Relaxed structures from a DFT study of MgCp2 adsorbed on bare bixbyite Y2O3(111)

They can include metastable forms and reference structures, such as a clean host or a free molecule. Learned potentials proposed many of the starting structures, and made any amorphous part.

A slab (C10H10MgO72Y48), relaxed in r2SCAN+rVV10 with the first 40 atoms held:
141
Lattice="14.9658 0 0 -7.4829 12.9608 0 0 0 29" pbc="T T F"
O -0.028 6.558 5
O -1.793 9.699 5
O 1.81 9.658 5.001
O 3.585 6.307 5.317
O -3.818 6.697 5.316
O 0.222 12.912 5.317
O 9.199 3.11 5.449
O 7.665 6.412 5.45
O 10.955 0.029 5.457
O 5.573 3.434 5.451
O 2.027 3.454 5.459
O 9.457 9.473 5.458
Y 7.277 2.026 5.811
Y 9.565 5.29 5.811
Y 5.596 5.64 5.811
Y -0.003 8.639 5.75
Y -1.866 5.791 5.893
Y 3.393 8.45 5.894
Y -1.538 11.675 5.894
Y 11.103 2.109 6.04
Y 3.754 2.286 6.041
Y 1.62 5.535 6.039
Y 7.582 8.562 6.041
Y -3.504 8.785 6.039
Y 1.873 11.597 6.039
Y 0.318 2.337 6.259
Y -5.621 11.512 6.259
Y 5.294 12.068 6.259
O 1.976 0.774 6.368
O 13.301 1.325 6.368
O 7.161 10.857 6.368
O 5.379 0.816 6.641
O 11.563 4.25 6.64
O 5.496 7.889 6.642
O -0.355 4.382 6.806
O 3.86 10.463 6.805
O -3.515 11.072 6.805
O -1.696 7.598 7.076
O 1.743 7.694 7.076
O -0.058 10.624 7.076
O 7.552 2.279 7.975
O 5.677 5.273 7.976
O 9.204 5.394 7.974
O 10.996 1.896 8.211
O 3.626 2.485 8.211
O 7.814 8.58 8.214
O 0.29 2.109 8.438
O 2.011 5.124 8.354
O -4.05 8.658 8.357
O -5.804 11.658 8.436
O 2.03 12.125 8.363
O 5.512 12.151 8.447
Y 2.134 0.877 8.815
Y 5.583 1.339 8.805
Y 13.13 1.411 8.823
Y 11.01 4.168 8.813
Y 5.85 7.459 8.808
Y 7.19 10.669 8.872
Y -0.004 4.323 9.01
Y 7.479 4.316 9.012
Y -3.749 10.792 9.023
Y 3.735 10.796 9.021
Y 9.11 1.175 9.216
Y 3.95 4.478 9.222
Y 1.828 7.225 9.198
Y 9.381 7.298 9.21
Y -2.138 7.768 9.212
Y 0.284 10.918 9.212
O -0.283 6.519 9.574
O 1.962 9.443 9.606
O -1.713 9.968 9.631
O -2.014 3.503 9.674
O 5.457 9.469 9.696
O -3.445 12.954 9.669
O 7.146 0.061 9.814
O 11.323 6.156 9.828
O 3.967 6.74 9.822
O 9.278 3.361 10.05
O 7.398 6.348 10.044
O 5.75 3.231 10.056
O 13.213 0.931 10.953
O 1.681 1.01 10.955
O 7.599 10.958 11.017
O 0.342 4.253 11.22
O -4.021 10.574 11.241
O 3.612 11.13 11.236
O 9.469 0.75 11.382
O 3.39 4.378 11.389
O 9.554 7.83 11.355
O -1.945 7.847 11.567
O 1.663 7.307 11.663
O 0.29 10.727 11.711
Y -0.324 6.304 11.757
Y 2.171 9.527 11.786
Y -1.928 10.085 11.851
Y -3.976 12.832 11.937
Y 7.39 0.07 11.985
Y -1.645 3.119 11.982
Y 11.2 6.393 12.011
Y 3.851 6.526 11.994
Y 5.613 9.988 11.999
Y 11.553 0.184 12.137
Y 1.845 2.845 12.12
Y 14.927 0.002 12.23
Y 9.363 3.005 12.217
Y 5.388 3.337 12.222
Y 7.668 6.591 12.207
Y 9.073 9.824 12.251
O -1.994 12.183 12.514
O 7.296 2.227 12.579
O -2.046 5.199 12.56
O 9.387 5.212 12.565
O 5.753 5.509 12.579
O 4.004 8.605 12.577
O 3.786 1.932 12.722
O 11.373 2.326 12.711
O 7.24 8.658 12.722
O 0.005 2.074 12.997
O 5.669 11.942 13.03
O -5.683 11.938 13.204
H -2.696 8.203 13.663
C -3.341 8.85 14.249
H 9.669 7.749 14.314
C -4.703 8.619 14.575
H 14.121 0.538 15.049
C -2.896 9.963 14.977
H -1.899 10.387 14.974
Mg -5.676 11.963 15.112
H 1.353 1.995 15.472
C -5.082 9.576 15.539
C -0.052 0.299 15.742
C -3.96 10.415 15.781
C 1.11 1.071 15.974
H 8.953 9.567 16.092
H -3.874 11.156 16.568
C 7.471 12.137 16.606
H 6.717 11.366 16.673
C 1.871 0.428 16.984
H 2.804 0.783 17.4
C -6.312 12.223 17.381
H -5.996 11.518 18.137

A slab (C10H10MgO72Y48), relaxed in r2SCAN+rVV10 with the first 40 atoms held:
141
Lattice="14.9658 0 0 -7.4829 12.9608 0 0 0 29" pbc="T T F"
O -0.028 6.558 5
O -1.793 9.699 5
O 1.81 9.658 5.001
O 3.585 6.307 5.317
O -3.818 6.697 5.316
O 0.222 12.912 5.317
O 9.199 3.11 5.449
O 7.665 6.412 5.45
O 10.955 0.029 5.457
O 5.573 3.434 5.451
O 2.027 3.454 5.459
O 9.457 9.473 5.458
Y 7.277 2.026 5.811
Y 9.565 5.29 5.811
Y 5.596 5.64 5.811
Y -0.003 8.639 5.75
Y -1.866 5.791 5.893
Y 3.393 8.45 5.894
Y -1.538 11.675 5.894
Y 11.103 2.109 6.04
Y 3.754 2.286 6.041
Y 1.62 5.535 6.039
Y 7.582 8.562 6.041
Y -3.504 8.785 6.039
Y 1.873 11.597 6.039
Y 0.318 2.337 6.259
Y -5.621 11.512 6.259
Y 5.294 12.068 6.259
O 1.976 0.774 6.368
O 13.301 1.325 6.368
O 7.161 10.857 6.368
O 5.379 0.816 6.641
O 11.563 4.25 6.64
O 5.496 7.889 6.642
O -0.355 4.382 6.806
O 3.86 10.463 6.805
O -3.515 11.072 6.805
O -1.696 7.598 7.076
O 1.743 7.694 7.076
O -0.058 10.624 7.076
O 7.554 2.28 7.976
O 5.686 5.274 7.974
O 9.209 5.402 7.975
O 10.993 1.899 8.211
O 3.622 2.478 8.214
O 7.82 8.576 8.211
O 0.282 2.105 8.436
O 2.003 5.126 8.357
O -4.039 8.658 8.364
O -5.803 11.66 8.447
O 2.033 12.141 8.354
O 5.505 12.158 8.438
Y 5.574 1.337 8.808
Y 13.132 1.411 8.813
Y 11.008 4.166 8.804
Y 5.845 7.451 8.813
Y 7.173 10.666 8.824
Y 2.125 0.893 8.872
Y 0.005 4.318 9.023
Y 7.482 4.32 9.012
Y -3.742 10.798 9.022
Y 3.735 10.797 9.009
Y 9.107 1.183 9.222
Y 3.949 4.476 9.21
Y 1.818 7.226 9.212
Y 9.386 7.303 9.218
Y -2.121 7.748 9.212
Y 0.305 10.932 9.198
O -0.3 6.494 9.632
O 1.972 9.457 9.573
O -1.683 9.94 9.606
O -2.02 3.501 9.667
O 5.449 9.465 9.674
O -3.453 12.953 9.697
O 7.139 0.066 9.822
O 11.333 6.159 9.815
O 3.967 6.729 9.827
O 5.763 3.233 10.044
O 9.286 3.365 10.056
O 7.41 6.355 10.05
O 13.243 0.952 10.954
O 1.669 1.103 11.018
O 7.548 10.979 10.953
O 0.329 4.193 11.241
O -3.97 10.526 11.237
O 3.621 11.131 11.219
O 9.472 0.747 11.389
O 3.401 4.36 11.356
O 9.575 7.828 11.384
O 1.652 7.354 11.567
O -1.958 7.849 11.711
O 0.316 10.748 11.663
Y 2.178 9.529 11.757
Y -1.861 10.078 11.786
Y -1.651 3.103 11.933
Y -0.293 6.249 11.851
Y 7.382 0.072 11.994
Y 11.203 6.366 11.986
Y 3.825 6.503 12.01
Y 5.597 9.977 11.98
Y -3.981 12.829 12
Y 11.572 0.176 12.12
Y 9.022 9.916 12.14
Y 9.375 2.999 12.222
Y 5.417 3.346 12.207
Y 7.676 6.608 12.217
Y 7.493 12.929 12.229
Y 1.914 2.946 12.252
O -2.077 5.143 12.514
O 7.311 2.229 12.579
O 9.383 5.206 12.579
O 5.753 5.524 12.564
O 3.997 8.591 12.559
O -1.979 12.127 12.577
O 3.842 1.941 12.721
O 11.392 2.314 12.721
O 7.258 8.687 12.712
O -5.704 11.903 13.034
O 5.676 11.928 12.994
O -0.025 2.073 13.202
H 1.779 6.502 13.648
C 1.52 5.63 14.24
H 3.42 4.442 14.346
C 2.369 4.55 14.592
C 0.316 5.496 14.949
H -0.531 6.171 14.929
Mg -0.084 2.089 15.11
H 7.19 11.993 15.062
H 12.401 0.365 15.499
C 1.694 3.77 15.554
C 0.416 4.355 15.769
C 7.067 12.813 15.754
C 13.344 0.554 15.991
H 2.14 2.965 16.125
H -0.289 4.083 16.545
C 0.578 0.391 16.608
H 1.604 0.058 16.668
C 13.589 1.523 16.997
C -0.018 1.416 17.382
H 12.861 2.204 17.415
H 0.478 2.016 18.132

A slab (C10H10MgO72Y48), relaxed in r2SCAN+rVV10 with the first 40 atoms held:
141
Lattice="14.9658 0 0 -7.4829 12.9608 0 0 0 29" pbc="T T F"
O -0.028 6.558 5
O -1.793 9.699 5
O 1.81 9.658 5.001
O 3.585 6.307 5.317
O -3.818 6.697 5.316
O 0.222 12.912 5.317
O 9.199 3.11 5.449
O 7.665 6.412 5.45
O 10.955 0.029 5.457
O 5.573 3.434 5.451
O 2.027 3.454 5.459
O 9.457 9.473 5.458
Y 7.277 2.026 5.811
Y 9.565 5.29 5.811
Y 5.596 5.64 5.811
Y -0.003 8.639 5.75
Y -1.866 5.791 5.893
Y 3.393 8.45 5.894
Y -1.538 11.675 5.894
Y 11.103 2.109 6.04
Y 3.754 2.286 6.041
Y 1.62 5.535 6.039
Y 7.582 8.562 6.041
Y -3.504 8.785 6.039
Y 1.873 11.597 6.039
Y 0.318 2.337 6.259
Y -5.621 11.512 6.259
Y 5.294 12.068 6.259
O 1.976 0.774 6.368
O 13.301 1.325 6.368
O 7.161 10.857 6.368
O 5.379 0.816 6.641
O 11.563 4.25 6.64
O 5.496 7.889 6.642
O -0.355 4.382 6.806
O 3.86 10.463 6.805
O -3.515 11.072 6.805
O -1.696 7.598 7.076
O 1.743 7.694 7.076
O -0.058 10.624 7.076
O 7.553 2.279 7.975
O 5.678 5.274 7.977
O 9.204 5.395 7.974
O 10.997 1.896 8.211
O 3.627 2.486 8.211
O 7.815 8.581 8.214
O 0.29 2.109 8.438
O 2.011 5.125 8.354
O -4.049 8.658 8.357
O -5.804 11.659 8.436
O 2.031 12.125 8.363
O 5.513 12.151 8.447
Y 2.135 0.877 8.813
Y 5.584 1.339 8.805
Y 13.13 1.411 8.823
Y 11.01 4.168 8.812
Y 5.851 7.46 8.808
Y 7.19 10.669 8.873
Y -0.004 4.323 9.009
Y 7.479 4.316 9.012
Y -3.749 10.792 9.023
Y 3.736 10.797 9.022
Y 9.111 1.175 9.217
Y 3.95 4.478 9.222
Y 1.829 7.226 9.198
Y 9.381 7.298 9.211
Y -2.137 7.768 9.212
Y 0.284 10.918 9.212
O -0.283 6.519 9.574
O 1.963 9.443 9.606
O -1.713 9.968 9.631
O -2.014 3.504 9.674
O 5.458 9.47 9.697
O -3.445 12.954 9.667
O 7.147 0.061 9.814
O 11.323 6.156 9.827
O 3.968 6.74 9.822
O 9.279 3.361 10.05
O 7.399 6.349 10.044
O 5.751 3.232 10.056
O 13.214 0.93 10.953
O 1.682 1.011 10.953
O 7.6 10.959 11.018
O 0.343 4.254 11.219
O -4.02 10.575 11.241
O 3.615 11.131 11.237
O 9.471 0.75 11.383
O 3.391 4.379 11.389
O 9.556 7.83 11.358
O -1.944 7.848 11.568
O 1.664 7.308 11.663
O 0.291 10.727 11.711
Y -0.323 6.305 11.758
Y 2.173 9.528 11.786
Y -1.928 10.085 11.851
Y -3.974 12.834 11.932
Y 7.392 0.07 11.985
Y -1.644 3.12 11.981
Y 11.2 6.391 12.01
Y 3.852 6.527 11.994
Y 5.614 9.989 12
Y 11.555 0.184 12.139
Y 1.846 2.846 12.119
Y 14.929 0.003 12.23
Y 9.364 3.004 12.216
Y 5.389 3.338 12.222
Y 7.669 6.592 12.208
Y 9.075 9.826 12.253
O -1.994 12.184 12.512
O 7.296 2.226 12.579
O -2.045 5.199 12.56
O 9.387 5.212 12.564
O 5.754 5.51 12.58
O 4.005 8.606 12.577
O 3.788 1.932 12.72
O 11.374 2.326 12.712
O 7.241 8.659 12.722
O 0.005 2.075 12.995
O 5.673 11.944 13.034
O -5.678 11.942 13.202
H -2.743 8.172 13.646
C -3.363 8.835 14.24
H 9.621 7.789 14.356
C -4.722 8.644 14.598
C -2.871 9.944 14.946
H -1.863 10.338 14.92
H 14.197 0.607 15.109
Mg -5.626 11.992 15.11
H 1.466 2.041 15.388
C -5.053 9.621 15.561
C 0.048 0.378 15.777
C -3.904 10.432 15.769
C 1.231 1.139 15.932
H 8.996 9.64 16.137
H -3.782 11.182 16.541
C 7.595 12.246 16.678
H 6.833 11.49 16.807
C 2.027 0.519 16.928
H 2.983 0.872 17.288
C -6.154 12.339 17.395
H -5.814 11.656 18.161

A slab (C10H10MgO72Y48), relaxed in r2SCAN+rVV10 with the first 40 atoms held:
141
Lattice="14.9658 0 0 -7.4829 12.9608 0 0 0 29" pbc="T T F"
O -0.028 6.558 5
O -1.793 9.699 5
O 1.81 9.658 5.001
O 3.585 6.307 5.317
O -3.818 6.697 5.316
O 0.222 12.912 5.317
O 9.199 3.11 5.449
O 7.665 6.412 5.45
O 10.955 0.029 5.457
O 5.573 3.434 5.451
O 2.027 3.454 5.459
O 9.457 9.473 5.458
Y 7.277 2.026 5.811
Y 9.565 5.29 5.811
Y 5.596 5.64 5.811
Y -0.003 8.639 5.75
Y -1.866 5.791 5.893
Y 3.393 8.45 5.894
Y -1.538 11.675 5.894
Y 11.103 2.109 6.04
Y 3.754 2.286 6.041
Y 1.62 5.535 6.039
Y 7.582 8.562 6.041
Y -3.504 8.785 6.039
Y 1.873 11.597 6.039
Y 0.318 2.337 6.259
Y -5.621 11.512 6.259
Y 5.294 12.068 6.259
O 1.976 0.774 6.368
O 13.301 1.325 6.368
O 7.161 10.857 6.368
O 5.379 0.816 6.641
O 11.563 4.25 6.64
O 5.496 7.889 6.642
O -0.355 4.382 6.806
O 3.86 10.463 6.805
O -3.515 11.072 6.805
O -1.696 7.598 7.076
O 1.743 7.694 7.076
O -0.058 10.624 7.076
O 7.553 2.279 7.975
O 5.678 5.274 7.977
O 9.204 5.395 7.974
O 10.996 1.896 8.211
O 3.627 2.486 8.211
O 7.815 8.581 8.214
O 0.29 2.109 8.438
O 2.011 5.125 8.354
O -4.049 8.658 8.357
O -5.804 11.659 8.436
O 2.031 12.125 8.363
O 5.513 12.151 8.447
Y 2.135 0.878 8.813
Y 5.584 1.339 8.805
Y 13.13 1.411 8.823
Y 11.01 4.168 8.812
Y 5.851 7.46 8.808
Y 7.191 10.669 8.873
Y -0.004 4.323 9.009
Y 7.479 4.316 9.012
Y -3.749 10.792 9.023
Y 3.736 10.797 9.022
Y 9.111 1.175 9.217
Y 3.95 4.478 9.222
Y 1.829 7.226 9.198
Y 9.381 7.298 9.211
Y -2.137 7.768 9.212
Y 0.284 10.918 9.212
O -0.283 6.52 9.574
O 1.964 9.443 9.606
O -1.713 9.968 9.631
O -2.014 3.504 9.673
O 5.458 9.47 9.697
O -3.444 12.955 9.667
O 7.147 0.062 9.815
O 11.323 6.156 9.827
O 3.967 6.74 9.822
O 9.279 3.361 10.05
O 7.399 6.349 10.044
O 5.751 3.232 10.056
O 13.213 0.93 10.953
O 1.683 1.012 10.953
O 7.6 10.959 11.018
O 0.343 4.254 11.219
O -4.02 10.575 11.241
O 3.615 11.131 11.237
O 9.471 0.749 11.383
O 3.391 4.38 11.389
O 9.556 7.83 11.358
O -1.944 7.848 11.569
O 1.664 7.308 11.663
O 0.29 10.727 11.711
Y -0.323 6.305 11.758
Y 2.173 9.528 11.786
Y -1.928 10.086 11.851
Y -3.974 12.834 11.932
Y 7.392 0.07 11.986
Y -1.644 3.12 11.98
Y 11.2 6.39 12.01
Y 3.852 6.527 11.994
Y 5.614 9.989 12
Y 11.556 0.184 12.14
Y 1.845 2.846 12.119
Y 14.93 0.003 12.229
Y 9.364 3.004 12.216
Y 5.389 3.338 12.222
Y 7.669 6.592 12.207
Y 9.075 9.827 12.254
O -1.994 12.184 12.512
O 7.296 2.227 12.579
O -2.045 5.199 12.56
O 9.387 5.212 12.564
O 5.754 5.51 12.58
O 4.005 8.606 12.577
O 3.788 1.933 12.72
O 11.374 2.327 12.712
O 7.241 8.659 12.722
O 0.005 2.076 12.994
O 5.674 11.944 13.034
O -5.677 11.943 13.203
H -2.752 8.179 13.643
C -3.372 8.839 14.241
H 9.613 7.793 14.352
C -4.731 8.646 14.599
H -1.872 10.341 14.927
C -2.88 9.946 14.951
H 14.244 0.685 15.088
Mg -5.623 11.998 15.11
H 1.547 2.053 15.416
C -5.062 9.619 15.565
C 0.077 0.424 15.765
C -3.914 10.43 15.776
C 1.277 1.151 15.945
H 8.986 9.637 16.14
H -3.792 11.176 16.551
C 7.583 12.281 16.655
H 6.8 11.544 16.764
C 2.042 0.502 16.947
H 3.001 0.827 17.325
C -6.175 12.335 17.391
H -5.863 11.637 18.155
